Relaxed structures from a DFT study of these cases:
- trichloro(cyclopentadienyl)hafnium adsorbed on a full inhibitor layer of butanethiol (bound by BuSH → C4H9S* + ½ H2; 6.1 per nm²) on bare Cu(111)
- the reaction [C4H9S]* + HfCpCl3 → Cl* + [C4H9S]Hf(C5H5)Cl2 (HfCpCl3 = trichloro(cyclopentadienyl)hafnium) at a full inhibitor layer of butanethiol (bound by BuSH → C4H9S* + ½ H2; 6.1 per nm²) on bare Cu(111)
- the reaction HfCpCl3 → Hf(C5H5)Cl2* + Cl* (HfCpCl3 = trichloro(cyclopentadienyl)hafnium) at a full inhibitor layer of butanethiol (bound by BuSH → C4H9S* + ½ H2; 6.1 per nm²) on bare Cu(111)
- the reaction HfCpCl3 → HfCl3* + C5H5* (HfCpCl3 = trichloro(cyclopentadienyl)hafnium) at a full inhibitor layer of butanethiol (bound by BuSH → C4H9S* + ½ H2; 6.1 per nm²) on bare Cu(111)
- trichloro(cyclopentadienyl)hafnium adsorbed on a full inhibitor layer of butanethiol (bound by BuSH → C4H9S* + ½ H2; 6.1 per nm²), less one molecule per cell, on bare Cu(111)
- the reaction [C4H9S]* + HfCpCl3 → Cl* + [C4H9S]Hf(C5H5)Cl2 (HfCpCl3 = trichloro(cyclopentadienyl)hafnium) at a full inhibitor layer of butanethiol (bound by BuSH → C4H9S* + ½ H2; 6.1 per nm²), less one molecule per cell, on bare Cu(111)
- the reaction HfCpCl3 → Hf(C5H5)Cl2* + Cl* (HfCpCl3 = trichloro(cyclopentadienyl)hafnium) at a full inhibitor layer of butanethiol (bound by BuSH → C4H9S* + ½ H2; 6.1 per nm²), less one molecule per cell, on bare Cu(111)

They can include metastable forms and reference structures, such as a clean host or a free molecule. Learned potentials proposed many of the starting structures, and made any amorphous part.

A molecule (C5Cl3H5Hf), relaxed in r2SCAN+rVV10:
14
C5Cl3H5Hf
Hf 0.006 0.988 0.9
C -1.061 -0.994 -0.128
C -0.875 -0.055 -1.174
C 0.514 0.113 -1.366
C 1.189 -0.725 -0.442
C 0.215 -1.416 0.313
H -2.011 -1.311 0.275
H -1.658 0.467 -1.7
H 0.983 0.786 -2.066
H 2.259 -0.799 -0.322
H 0.409 -2.111 1.114
Cl -1.958 2.251 0.919
Cl 0.267 0.272 3.107
Cl 1.722 2.536 0.569

A slab (C41Cl3Cu108H86HfS9), relaxed in r2SCAN+rVV10 with the first 54 atoms held:
248
Lattice="13.0813 0 0 -6.5407 11.3288 0 0 0 32.5" pbc="T T F"
Cu 2.907 0 6
Cu 7.267 0 6
Cu 11.628 0 6
Cu 0.727 1.259 6
Cu 5.087 1.259 6
Cu 9.448 1.259 6
Cu -1.454 2.518 6
Cu 2.907 2.518 6
Cu 7.267 2.518 6
Cu 0.727 3.776 6
Cu 5.087 3.776 6
Cu 9.448 3.776 6
Cu -1.454 5.035 6
Cu 2.907 5.035 6
Cu 7.267 5.035 6
Cu -3.634 6.294 6
Cu 0.727 6.294 6
Cu 5.087 6.294 6
Cu -1.454 7.553 6
Cu 2.907 7.553 6
Cu 7.267 7.553 6
Cu -3.634 8.811 6
Cu 0.727 8.811 6
Cu 5.087 8.811 6
Cu -5.814 10.07 6
Cu -1.453 10.07 6
Cu 2.907 10.07 6
Cu 1.454 0 8.056
Cu 5.814 0 8.056
Cu 10.174 0 8.056
Cu -0.727 1.259 8.056
Cu 3.634 1.259 8.056
Cu 7.994 1.259 8.056
Cu 1.454 2.518 8.056
Cu 5.814 2.518 8.056
Cu 10.174 2.518 8.056
Cu -0.727 3.776 8.056
Cu 3.634 3.776 8.056
Cu 7.994 3.776 8.056
Cu -2.907 5.035 8.056
Cu 1.454 5.035 8.056
Cu 5.814 5.035 8.056
Cu -0.727 6.294 8.056
Cu 3.634 6.294 8.056
Cu 7.994 6.294 8.056
Cu -2.907 7.553 8.056
Cu 1.454 7.553 8.056
Cu 5.814 7.553 8.056
Cu -5.087 8.811 8.056
Cu -0.727 8.811 8.056
Cu 3.634 8.811 8.056
Cu -2.907 10.07 8.056
Cu 1.454 10.07 8.056
Cu 5.814 10.07 8.056
Cu 2.165 1.25 10.133
Cu 6.526 1.25 10.133
Cu 10.886 1.249 10.135
Cu -0.005 2.516 10.094
Cu 4.356 2.517 10.093
Cu 8.716 2.516 10.095
Cu 2.178 3.757 10.095
Cu 6.538 3.757 10.096
Cu 10.899 3.755 10.095
Cu -0.015 5.025 10.132
Cu 4.345 5.026 10.136
Cu 8.707 5.024 10.133
Cu -2.185 6.291 10.092
Cu 2.177 6.293 10.092
Cu 6.536 6.291 10.093
Cu -0.002 7.533 10.09
Cu 4.36 7.533 10.095
Cu 8.719 7.533 10.095
Cu -2.196 8.802 10.131
Cu 2.168 8.802 10.131
Cu 6.527 8.801 10.133
Cu -4.365 10.069 10.094
Cu -0.004 10.07 10.089
Cu 4.357 10.068 10.094
Cu -2.183 11.311 10.093
Cu 2.179 11.31 10.094
Cu 6.539 11.31 10.095
Cu 0.733 1.253 12.147
Cu 5.092 1.255 12.146
Cu 9.452 1.253 12.149
Cu -1.446 2.556 12.15
Cu 2.915 2.559 12.148
Cu 0.735 3.723 12.146
Cu 5.094 3.725 12.147
Cu 9.456 3.722 12.147
Cu -1.448 5.027 12.146
Cu 2.909 5.03 12.148
Cu 7.277 5.028 12.145
Cu -3.625 6.332 12.148
Cu 0.735 6.336 12.14
Cu -1.447 7.495 12.138
Cu 2.915 7.499 12.144
Cu 7.275 7.496 12.144
Cu -3.628 8.805 12.147
Cu 0.732 8.806 12.138
Cu 5.096 8.805 12.147
Cu -5.806 10.112 12.147
Cu -1.446 10.114 12.14
Cu 2.914 10.111 12.147
Cu -3.626 11.276 12.145
Cu 0.734 11.275 12.142
Cu 5.094 11.275 12.147
Cu 7.275 2.557 12.151
Cu 5.094 6.332 12.15
S 7.931 1.246 13.92
S 3.572 1.25 13.919
S 12.297 1.25 13.92
S 1.375 5.031 13.918
S 5.771 5.026 13.918
S 10.118 5.025 13.921
S -0.8 8.802 13.899
S 3.581 8.803 13.914
S 7.928 8.803 13.915
H 3.18 4.125 15.232
H -1.149 5.893 15.244
H 3.202 5.896 15.228
H 1.006 7.919 15.223
H 0.995 9.689 15.232
H 1.017 0.381 15.261
H 5.37 0.364 15.253
H 9.742 0.386 15.255
H 5.369 2.134 15.254
H 1.003 2.151 15.256
H 9.714 2.156 15.257
H -1.18 4.124 15.265
H 7.561 4.138 15.26
C 2.559 5.018 15.341
H 7.569 5.908 15.254
H -3.358 7.935 15.266
H 5.363 7.927 15.275
C 0.368 8.8 15.33
H -3.371 9.706 15.256
H 5.355 9.697 15.272
C 4.736 1.249 15.358
C 0.376 1.261 15.362
C 9.095 1.26 15.36
C -1.798 5.021 15.36
C 6.931 5.026 15.361
C -3.999 8.816 15.361
C 4.725 8.809 15.37
C 1.788 5.032 16.647
H -1.075 7.907 16.643
C -0.421 8.787 16.624
H 3.297 0.371 16.688
H 7.663 0.36 16.68
H 12.022 0.376 16.689
C 3.955 1.248 16.659
C 8.309 1.246 16.658
C -0.408 1.257 16.66
H -1.078 2.126 16.684
H 3.292 2.121 16.685
H 7.634 2.11 16.683
H 1.116 4.166 16.682
H 5.476 4.166 16.683
H 9.832 4.189 16.707
C 6.146 5.034 16.658
C -2.574 5.052 16.664
H -3.219 5.939 16.682
H 1.138 5.915 16.674
H 5.494 5.916 16.683
H 3.265 7.929 16.673
H 7.64 7.935 16.685
C -4.793 8.819 16.654
C 3.921 8.808 16.657
H -5.466 9.685 16.665
H -1.089 9.657 16.652
H 3.256 9.68 16.67
H 5.516 2.133 17.846
H 3.343 4.145 17.842
H -0.978 5.908 17.826
H 3.369 5.891 17.827
H 1.153 7.931 17.819
H 1.114 9.678 17.842
H 1.161 0.404 17.862
H 5.528 0.387 17.852
H 9.884 0.399 17.858
C 0.491 1.27 17.893
C 4.86 1.256 17.887
C 9.204 1.257 17.894
H 9.846 2.145 17.869
H 1.143 2.151 17.857
H 7.696 4.146 17.859
H -1.026 4.164 17.869
C 2.695 5.028 17.873
C 7.043 5.025 17.892
C -1.663 5.055 17.888
H 7.712 5.893 17.86
H 5.462 7.943 17.886
H -3.23 7.985 17.88
C -3.905 8.848 17.894
C 0.473 8.789 17.857
C 4.798 8.815 17.905
H -3.257 9.731 17.854
H 5.458 9.689 17.878
C 8.412 1.231 19.196
C -0.296 1.267 19.197
C 4.084 1.258 19.197
C 6.253 5.031 19.194
C -2.433 5.108 19.201
C 1.916 5.053 19.18
H 1.284 5.943 19.247
H -0.92 7.836 19.218
C -0.325 8.752 19.151
C 3.989 8.82 19.196
C -4.71 8.858 19.188
H -1.015 9.6 19.207
H -5.384 9.719 19.226
H 7.79 0.333 19.262
H 3.466 0.36 19.295
H 12.147 0.381 19.271
H -0.948 2.143 19.266
H 3.414 2.121 19.258
H 7.747 2.097 19.27
H 1.259 4.183 19.268
H 5.6 4.156 19.263
H 9.99 4.241 19.309
H 5.616 5.918 19.266
H -3.064 6.001 19.252
H 3.346 7.938 19.265
H 7.755 7.958 19.276
H 3.34 9.7 19.254
H 2.581 5.059 20.046
H 0.336 8.79 20.019
H 9.071 1.238 20.066
H 0.367 1.275 20.065
H 4.757 1.302 20.057
H 6.914 5.024 20.063
H -1.755 5.124 20.059
H 4.636 8.829 20.076
H -4.063 8.907 20.066
H -2.137 7.941 21.353
H -1.333 10.502 21.431
C -2.017 8.544 22.24
Cl 0.579 6.479 22.272
C -1.591 9.89 22.281
Cl 1.735 10.015 22.305
Hf 0.218 8.543 23.31
C -2.204 8.102 23.574
C -1.512 10.282 23.641
H -2.498 7.108 23.876
H -1.188 11.246 24.002
C -1.903 9.18 24.438
Cl 1.05 8.254 25.472
H -1.925 9.153 25.516

A slab (C41Cl3Cu108H86HfS9), relaxed in r2SCAN+rVV10 with the first 54 atoms held:
248
Lattice="13.0813 0 0 -6.5407 11.3288 0 0 0 32.5" pbc="T T F"
Cu 2.907 0 6
Cu 7.267 0 6
Cu 11.628 0 6
Cu 0.727 1.259 6
Cu 5.087 1.259 6
Cu 9.448 1.259 6
Cu -1.454 2.518 6
Cu 2.907 2.518 6
Cu 7.267 2.518 6
Cu 0.727 3.776 6
Cu 5.087 3.776 6
Cu 9.448 3.776 6
Cu -1.454 5.035 6
Cu 2.907 5.035 6
Cu 7.267 5.035 6
Cu -3.634 6.294 6
Cu 0.727 6.294 6
Cu 5.087 6.294 6
Cu -1.454 7.553 6
Cu 2.907 7.553 6
Cu 7.267 7.553 6
Cu -3.634 8.811 6
Cu 0.727 8.811 6
Cu 5.087 8.811 6
Cu -5.814 10.07 6
Cu -1.453 10.07 6
Cu 2.907 10.07 6
Cu 1.454 0 8.056
Cu 5.814 0 8.056
Cu 10.174 0 8.056
Cu -0.727 1.259 8.056
Cu 3.634 1.259 8.056
Cu 7.994 1.259 8.056
Cu 1.454 2.518 8.056
Cu 5.814 2.518 8.056
Cu 10.174 2.518 8.056
Cu -0.727 3.776 8.056
Cu 3.634 3.776 8.056
Cu 7.994 3.776 8.056
Cu -2.907 5.035 8.056
Cu 1.454 5.035 8.056
Cu 5.814 5.035 8.056
Cu -0.727 6.294 8.056
Cu 3.634 6.294 8.056
Cu 7.994 6.294 8.056
Cu -2.907 7.553 8.056
Cu 1.454 7.553 8.056
Cu 5.814 7.553 8.056
Cu -5.087 8.811 8.056
Cu -0.727 8.811 8.056
Cu 3.634 8.811 8.056
Cu -2.907 10.07 8.056
Cu 1.454 10.07 8.056
Cu 5.814 10.07 8.056
Cu 2.167 1.249 10.13
Cu 6.527 1.249 10.13
Cu 10.888 1.248 10.131
Cu -0.002 2.516 10.091
Cu 4.358 2.517 10.091
Cu 8.719 2.516 10.091
Cu 2.179 3.758 10.091
Cu 6.54 3.758 10.092
Cu 10.9 3.757 10.092
Cu -0.014 5.025 10.131
Cu 4.347 5.026 10.131
Cu 8.707 5.025 10.131
Cu -2.183 6.292 10.09
Cu 2.178 6.293 10.091
Cu 6.539 6.293 10.092
Cu -0.001 7.533 10.09
Cu 4.36 7.534 10.092
Cu 8.72 7.534 10.092
Cu -2.194 8.801 10.129
Cu 2.168 8.801 10.13
Cu 6.528 8.801 10.131
Cu -4.363 10.069 10.091
Cu -0.002 10.07 10.088
Cu 4.359 10.069 10.091
Cu -2.182 11.311 10.091
Cu 2.18 11.31 10.092
Cu 6.54 11.309 10.093
Cu 0.732 1.251 12.143
Cu 5.093 1.252 12.142
Cu 9.453 1.251 12.143
Cu -1.444 2.556 12.141
Cu 2.916 2.558 12.139
Cu 7.277 2.557 12.141
Cu 0.735 3.72 12.141
Cu 5.096 3.722 12.143
Cu 9.456 3.72 12.142
Cu -1.448 5.027 12.143
Cu 2.913 5.029 12.143
Cu 7.273 5.028 12.145
Cu -3.624 6.333 12.14
Cu 0.736 6.333 12.14
Cu 5.097 6.333 12.142
Cu -1.444 7.495 12.138
Cu 2.916 7.498 12.142
Cu 7.278 7.497 12.143
Cu -3.627 8.804 12.143
Cu 0.732 8.804 12.137
Cu 5.096 8.804 12.142
Cu -5.804 10.108 12.144
Cu -1.444 10.11 12.137
Cu 2.916 10.107 12.142
Cu -3.625 11.273 12.141
Cu 0.736 11.272 12.14
Cu 5.096 11.272 12.142
S 3.569 1.246 13.908
S 7.923 1.246 13.91
S 12.287 1.247 13.911
S 1.386 5.025 13.911
S 5.751 5.024 13.913
S 10.107 5.022 13.912
S -0.799 8.8 13.903
S 3.583 8.799 13.912
S 7.935 8.801 13.916
H 0.994 0.343 15.246
H 9.709 0.34 15.246
H 3.18 4.134 15.248
H 7.54 4.122 15.249
H -3.338 7.926 15.245
H 1.021 7.91 15.207
H 5.376 7.904 15.248
H 1.004 9.681 15.232
H 5.336 0.322 15.257
H 1.001 2.114 15.26
H 5.379 2.092 15.253
H 9.725 2.111 15.252
H -1.197 4.102 15.251
H -1.165 5.872 15.253
H 3.182 5.905 15.252
H 7.542 5.893 15.266
C 0.38 8.788 15.328
H -3.356 9.697 15.253
H 5.377 9.675 15.256
C 0.365 1.23 15.356
C 4.724 1.223 15.355
C 9.084 1.231 15.352
C -1.814 4.998 15.355
C 2.548 5.02 15.353
C 6.908 5.007 15.36
C -3.979 8.805 15.355
C 4.744 8.789 15.356
C 3.93 1.246 16.647
C 8.299 1.234 16.649
C -0.392 8.763 16.632
H 11.998 0.348 16.673
H 3.251 0.386 16.673
H 7.63 0.365 16.674
C -0.423 1.224 16.652
H -1.084 2.098 16.681
H 3.289 2.136 16.662
H 7.647 2.116 16.678
H 1.106 4.141 16.679
H 5.46 4.12 16.673
H 9.806 4.147 16.679
C -2.6 5.011 16.653
C 1.762 5.019 16.651
C 6.12 4.996 16.656
H -3.245 5.898 16.679
H 1.098 5.891 16.674
H 5.46 5.871 16.689
H -1.037 7.876 16.657
H 3.299 7.907 16.675
H 7.681 7.904 16.69
C -4.756 8.791 16.658
C 3.957 8.784 16.653
H -1.067 9.626 16.673
H -5.432 9.654 16.689
H 3.295 9.657 16.68
H 1.136 0.347 17.849
H 9.853 0.345 17.845
H 5.504 2.093 17.849
H 9.867 2.092 17.849
H 7.68 4.112 17.848
H -1.02 5.855 17.846
H 3.316 5.906 17.849
H -3.167 7.949 17.843
H 1.196 7.907 17.809
H -3.205 9.696 17.846
H 1.167 9.654 17.82
H 5.458 0.347 17.873
C 0.475 1.22 17.886
C 4.819 1.238 17.887
C 9.199 1.224 17.882
H 1.136 2.094 17.854
H -1.057 4.109 17.853
H 3.33 4.16 17.85
C -1.7 4.996 17.885
C 2.661 5.028 17.884
C 7.018 4.985 17.89
H 7.679 5.859 17.865
H 5.512 7.907 17.859
C -3.847 8.808 17.884
C 0.521 8.769 17.853
C 4.853 8.783 17.889
H 5.517 9.655 17.854
C -0.312 1.215 19.19
C 8.412 1.228 19.185
C 4.018 1.281 19.182
H 3.376 2.167 19.218
C -2.485 5.017 19.19
C 1.876 5.023 19.188
C 6.232 4.97 19.195
H -0.877 7.857 19.245
C -4.623 8.788 19.195
C -0.25 8.75 19.165
C 4.061 8.793 19.19
H -0.91 9.621 19.237
H 12.125 0.334 19.26
H 3.365 0.406 19.27
H 7.758 0.354 19.257
H -0.957 2.096 19.265
H 7.778 2.116 19.263
H 1.236 4.138 19.261
H 5.589 4.088 19.259
H 9.934 4.151 19.267
H -3.11 5.913 19.259
H 1.226 5.901 19.259
H 5.589 5.851 19.278
H 3.413 7.914 19.266
H 7.828 7.897 19.267
H -5.28 9.659 19.279
H 3.419 9.676 19.257
H 0.433 8.772 20.017
H 0.353 1.213 20.057
H 9.072 1.214 20.055
H 4.676 1.315 20.053
H -1.819 5.005 20.056
H 2.541 5.028 20.055
H 6.897 4.958 20.062
H -3.952 8.79 20.058
H 4.72 8.796 20.061
H -2.036 10.525 21.16
H -0.739 8.338 22.022
Cl 1.943 9.974 22.18
C -1.875 10.244 22.19
Cl 6.568 1.814 22.256
C -1.191 9.094 22.645
H 3.728 0.602 23.304
C -2.288 10.988 23.325
Hf 0.192 11.054 23.291
C -1.165 9.134 24.06
C -1.852 10.301 24.479
H -0.687 8.414 24.707
Cl 7.604 0.183 25.408
H -1.983 10.623 25.5

A slab (C37Cl3Cu108H77HfS8), relaxed in r2SCAN+rVV10 with the first 54 atoms held:
234
Lattice="13.0813 0 0 -6.5407 11.3288 0 0 0 32.5" pbc="T T F"
Cu 2.907 0 6
Cu 7.267 0 6
Cu 11.628 0 6
Cu 0.727 1.259 6
Cu 5.087 1.259 6
Cu 9.448 1.259 6
Cu -1.454 2.518 6
Cu 2.907 2.518 6
Cu 7.267 2.518 6
Cu 0.727 3.776 6
Cu 5.087 3.776 6
Cu 9.448 3.776 6
Cu -1.454 5.035 6
Cu 2.907 5.035 6
Cu 7.267 5.035 6
Cu -3.634 6.294 6
Cu 0.727 6.294 6
Cu 5.087 6.294 6
Cu -1.454 7.553 6
Cu 2.907 7.553 6
Cu 7.267 7.553 6
Cu -3.634 8.811 6
Cu 0.727 8.811 6
Cu 5.087 8.811 6
Cu -5.814 10.07 6
Cu -1.453 10.07 6
Cu 2.907 10.07 6
Cu 1.454 0 8.056
Cu 5.814 0 8.056
Cu 10.174 0 8.056
Cu -0.727 1.259 8.056
Cu 3.634 1.259 8.056
Cu 7.994 1.259 8.056
Cu 1.454 2.518 8.056
Cu 5.814 2.518 8.056
Cu 10.174 2.518 8.056
Cu -0.727 3.776 8.056
Cu 3.634 3.776 8.056
Cu 7.994 3.776 8.056
Cu -2.907 5.035 8.056
Cu 1.454 5.035 8.056
Cu 5.814 5.035 8.056
Cu -0.727 6.294 8.056
Cu 3.634 6.294 8.056
Cu 7.994 6.294 8.056
Cu -2.907 7.553 8.056
Cu 1.454 7.553 8.056
Cu 5.814 7.553 8.056
Cu -5.087 8.811 8.056
Cu -0.727 8.811 8.056
Cu 3.634 8.811 8.056
Cu -2.907 10.07 8.056
Cu 1.454 10.07 8.056
Cu 5.814 10.07 8.056
Cu 2.17 1.247 10.141
Cu 6.529 1.245 10.133
Cu 10.886 1.242 10.136
Cu -0.009 2.501 10.073
Cu 4.358 2.523 10.118
Cu 8.719 2.524 10.105
Cu 2.186 3.747 10.092
Cu 6.522 3.745 10.105
Cu 10.891 3.744 10.094
Cu -0.03 5.024 10.073
Cu 4.356 5.024 10.102
Cu 8.721 5.025 10.104
Cu -2.193 6.303 10.092
Cu 2.185 6.299 10.09
Cu 6.52 6.303 10.103
Cu -0.008 7.545 10.074
Cu 4.357 7.523 10.118
Cu 8.72 7.525 10.108
Cu -2.194 8.807 10.137
Cu 2.169 8.802 10.141
Cu 6.529 8.805 10.135
Cu -4.36 10.062 10.095
Cu 0.002 10.064 10.103
Cu 4.362 10.063 10.095
Cu -2.177 11.315 10.097
Cu 2.182 11.314 10.095
Cu 6.544 11.311 10.103
Cu 5.094 1.281 12.148
Cu -1.436 2.566 12.143
Cu 0.724 3.8 12.081
Cu -1.443 5.027 12.085
Cu 2.86 5.026 12.098
Cu 7.279 5.027 12.06
Cu 0.726 6.251 12.08
Cu -1.434 7.486 12.14
Cu 5.089 8.773 12.148
Cu -5.808 10.116 12.146
Cu 2.91 10.116 12.137
Cu -3.631 11.267 12.134
Cu 0.737 11.265 12.141
Cu 5.093 11.26 12.147
Cu 0.721 1.285 12.159
Cu 9.452 1.271 12.151
Cu 2.871 2.598 12.19
Cu 7.271 2.586 12.156
Cu 5.085 3.782 12.209
Cu 9.474 3.763 12.19
Cu -3.607 6.292 12.197
Cu 5.085 6.271 12.21
Cu 2.871 7.452 12.185
Cu 7.267 7.468 12.152
Cu -3.627 8.785 12.155
Cu 0.722 8.767 12.16
Cu -1.444 10.12 12.152
S 3.574 1.248 13.884
S 7.906 1.27 13.898
S 12.253 1.252 13.917
S -0.832 8.806 13.92
S 3.556 8.804 13.883
S 7.913 8.78 13.899
S 5.01 5.026 14.123
S 9.992 5.02 14.061
H -0.905 4.124 14.605
H -0.886 5.897 14.56
H 7.211 5.9 14.625
H 7.195 4.129 14.656
C -1.445 5.025 14.914
C 6.651 5.025 14.97
H 0.982 9.682 15.241
H 1.004 0.45 15.263
H 5.401 0.58 15.292
H 9.75 0.574 15.277
H 0.912 2.214 15.281
H 5.171 2.342 15.291
H 9.545 2.337 15.289
H -3.546 7.745 15.331
H 5.192 7.765 15.291
H 0.922 7.917 15.314
H -3.336 9.506 15.278
H 5.377 9.532 15.27
C 0.323 1.298 15.368
C 4.66 1.379 15.375
C 9.018 1.381 15.372
C -4.07 8.704 15.388
C 4.657 8.715 15.366
C 0.316 8.825 15.372
C -1.576 5.069 16.425
C 6.505 5.055 16.478
H 3.261 0.334 16.616
C 3.833 1.27 16.641
C 3.835 8.819 16.636
H 3.242 9.742 16.605
H -5.413 9.806 16.648
H 7.67 0.321 16.663
H 12.021 0.31 16.672
C -0.478 1.24 16.655
C 8.211 1.276 16.652
H 3.098 2.082 16.667
H 7.446 2.06 16.674
H 11.871 2.055 16.668
H 0.379 4.225 16.722
H -2.149 5.953 16.728
H 0.357 5.97 16.677
H 3.117 7.991 16.674
H -1.211 8.089 16.694
H 7.416 8.072 16.686
C -4.887 8.843 16.658
C -0.483 8.907 16.66
H -1.07 9.834 16.659
H -2.139 4.198 16.783
H 5.93 4.184 16.816
H 8.443 4.201 16.833
H 5.922 5.934 16.779
H 8.435 5.941 16.791
C -0.189 5.1 17.059
C 7.87 5.077 17.156
H 5.47 0.546 17.838
H 9.886 0.627 17.838
H -3.208 9.477 17.846
H 1.168 9.636 17.834
H 5.462 9.589 17.817
H 1.17 0.541 17.851
C 0.398 1.316 17.902
C 4.684 1.306 17.908
C 9.089 1.378 17.896
H 0.935 2.272 17.911
H 9.594 2.352 17.902
H -3.543 7.762 17.946
H 0.939 7.907 17.928
C -4.023 8.747 17.913
C 4.692 8.814 17.899
C 0.399 8.86 17.904
H 5.2 2.27 17.978
H 5.228 7.861 17.976
C -0.223 5.14 18.578
C 7.775 5.112 18.673
Cl 3.804 5.012 18.842
H -0.777 6.012 18.937
H -0.709 4.25 18.988
H 0.79 5.193 18.982
H 7.222 5.992 19.013
H 3.32 0.123 19.114
H 7.25 4.232 19.054
H 8.762 5.138 19.142
H 3.311 9.98 19.101
H 7.825 0.215 19.223
H 12.17 0.191 19.22
C 3.857 1.074 19.166
C -0.402 1.158 19.189
C 8.3 1.199 19.186
C -4.817 8.976 19.193
C -0.393 9.04 19.193
C 3.868 9.041 19.159
H -5.271 9.97 19.202
H -0.895 10.01 19.216
H 3.112 1.865 19.291
H 7.509 1.947 19.27
H 11.911 1.931 19.275
H 3.141 8.235 19.298
H 7.457 8.248 19.294
H -1.166 8.273 19.293
H 4.499 9.077 20.048
H 4.485 1.06 20.058
H 0.241 1.22 20.071
H 8.941 1.293 20.065
H -4.181 8.892 20.078
H 0.256 8.983 20.071
H 1.45 3.635 20.657
H 1.443 6.292 21.015
Hf 4.266 4.938 21.132
Cl 5.798 3.203 21.463
C 1.93 4.163 21.467
Cl 5.554 6.838 21.572
C 1.927 5.569 21.657
C 2.701 3.585 22.499
H 2.922 2.536 22.615
C 2.691 5.856 22.812
H 2.899 6.838 23.206
C 3.18 4.632 23.328
H 3.827 4.516 24.185
